Relaxed structures from a DFT study of Si at the coincidence interface of Mo(110) with N-terminated TiN(111)

They can include metastable forms and reference structures, such as a clean host or a free molecule. Learned potentials proposed many of the starting structures, and made any amorphous part.

A slab (Mo83N52SiTi39), relaxed in r2SCAN with the first 40 atoms held:
175
Lattice="7.2762 2.5725 0 -1.819 12.8626 0 0 0 32.88" pbc="T T F"
Ti 1.447 0.794 12.41
Ti 2.827 3.326 12.444
Ti 5.783 3.336 12.438
Ti 1.125 11.125 12.406
Ti 4.052 11.103 12.439
Ti 2.544 13.684 12.387
Ti 5.472 13.695 12.376
Ti -0.108 3.313 12.483
Ti 4.223 5.902 12.506
Ti -0.28 8.522 12.495
Ti 5.615 8.504 12.55
Ti 1.272 5.947 12.568
Ti 2.655 8.497 12.605
N 1.364 2.379 13.618
N 4.292 2.438 13.577
N 1.12 12.862 13.637
N 5.439 15.36 13.578
N 2.763 4.922 13.72
N 5.657 4.893 13.733
N -0.326 10.363 13.742
N 4.077 12.933 13.737
N -0.099 4.889 13.768
N 4.308 7.502 13.803
N 2.532 10.395 13.789
N 5.403 10.395 13.829
N 1.118 7.726 13.937
Mo 1.327 3.854 15.044
Mo 4.039 3.883 15.068
Mo 5.771 6.43 15.09
Mo 2.882 6.502 15.072
Mo 1.113 11.383 15.127
Mo 5.624 13.909 15.115
Mo 2.06 1.147 15.241
Mo 6.667 3.719 15.226
Mo -0.511 8.806 15.199
Mo 3.935 11.397 15.161
Mo 2.918 13.994 15.183
Mo 0.17 6.25 15.302
Mo 4.79 8.903 15.285
Mo 2.164 9.014 15.379
Si 5.492 13.61 5.463
N -0.425 10.28 6.435
N 4.161 12.835 6.439
N 5.461 15.187 6.408
N 1.364 2.484 6.499
N 5.721 5.068 6.523
N 2.632 10.218 6.531
N 1.115 12.767 6.548
N 4.342 2.494 6.554
N -0.172 5.081 6.572
N 2.759 5.087 6.558
N 4.169 7.641 6.582
N 1.22 7.663 6.573
N 5.571 10.221 6.621
Ti -0.097 1.579 7.222
Ti 2.838 1.641 7.311
Ti 1.295 4.196 7.335
Ti 4.232 4.224 7.328
Ti 1.143 9.372 7.291
Ti 2.618 11.928 7.287
Ti -0.223 6.766 7.407
Ti 2.696 6.785 7.381
Ti 5.648 6.773 7.364
Ti 4.092 9.325 7.39
Ti 5.524 11.827 7.535
Ti -0.279 11.952 7.512
Ti 3.903 14.536 7.487
N 1.431 0.789 8.775
N -0.115 3.364 8.848
N 2.82 3.368 8.829
N 5.791 3.358 8.79
N 1.158 11.056 8.805
N 4.079 11.071 8.848
N 2.571 13.634 8.798
N 1.28 5.938 8.889
N 4.219 5.926 8.872
N -0.248 8.508 8.864
N 2.688 8.5 8.883
N 5.621 8.494 8.903
N 5.507 13.636 8.865
Ti 1.368 2.463 9.948
Ti 4.315 2.495 9.987
Ti 5.706 5.036 9.969
Ti 2.752 5.061 10.015
Ti -0.296 10.204 10.036
Ti 2.637 10.206 10.009
Ti 1.135 12.793 9.989
Ti 4.047 12.784 10.022
Ti 5.45 15.345 10.006
Ti -0.173 5.056 10.059
Ti 1.235 7.641 10.088
Ti 4.175 7.638 10.087
Ti 5.589 10.186 10.088
N -0.065 1.641 11.201
N 2.869 1.646 11.184
N 4.27 4.209 11.228
N -0.334 11.94 11.193
N 2.591 11.929 11.22
N 3.992 14.512 11.187
N 1.326 4.204 11.268
N -0.209 6.772 11.333
N 2.724 6.773 11.329
N 5.665 6.768 11.294
N 4.113 9.348 11.33
N 1.202 9.356 11.297
N 5.532 11.931 11.256
Mo 2.981 2.506 17.337
Mo 5.728 2.488 17.34
Mo 0.258 2.511 17.374
Mo 2.099 5.074 17.388
Mo 4.807 5.091 17.383
Mo -0.623 12.755 17.373
Mo 2.094 12.763 17.407
Mo 4.815 12.762 17.417
Mo -0.646 5.048 17.469
Mo 1.177 7.622 17.495
Mo 3.909 7.619 17.485
Mo 0.255 10.207 17.453
Mo 3 10.229 17.519
Mo 5.719 10.215 17.492
Mo 2.083 1.206 19.626
Mo 1.201 3.771 19.637
Mo 3.922 3.774 19.625
Mo 6.641 3.776 19.618
Mo 2.977 14.07 19.645
Mo 0.274 6.337 19.682
Mo 3.008 6.34 19.664
Mo 5.74 6.335 19.656
Mo -0.659 8.916 19.677
Mo 2.079 8.92 19.694
Mo 4.817 8.911 19.697
Mo -1.58 11.501 19.651
Mo 1.145 11.499 19.662
Mo 3.882 11.501 19.678
Mo 0.261 2.484 21.863
Mo 2.982 2.488 21.876
Mo 5.708 2.483 21.882
Mo 2.093 5.046 21.886
Mo -0.637 5.055 21.89
Mo 4.814 5.056 21.864
Mo 1.181 7.629 21.895
Mo 3.91 7.628 21.897
Mo 0.267 10.218 21.881
Mo 2.995 10.209 21.888
Mo 5.724 10.216 21.902
Mo -0.653 12.787 21.864
Mo 2.085 12.805 21.882
Mo 4.815 12.791 21.886
Mo 6.64 3.79 24.049
Mo 2.103 1.183 24.107
Mo 1.193 3.777 24.11
Mo 3.937 3.763 24.125
Mo 0.27 6.346 24.138
Mo 3.005 6.347 24.139
Mo 5.746 6.346 24.148
Mo -0.66 8.916 24.115
Mo 4.81 8.916 24.143
Mo -1.58 11.52 24.116
Mo 1.159 11.485 24.062
Mo 3.865 11.511 24.133
Mo 2.99 14.068 24.146
Mo 2.067 8.92 24.155
Mo 0.36 2.441 26.232
Mo 3.069 2.58 26.191
Mo 2.115 5.066 26.235
Mo 4.879 5.052 26.21
Mo 2.931 10.216 26.214
Mo 5.697 10.203 26.234
Mo 0.171 10.261 26.233
Mo 4.745 12.691 26.196
Mo -0.631 5.051 26.259
Mo 1.171 7.643 26.257
Mo 3.91 7.632 26.257
Mo 0.606 12.761 26.404
Mo 5.371 15.384 26.401
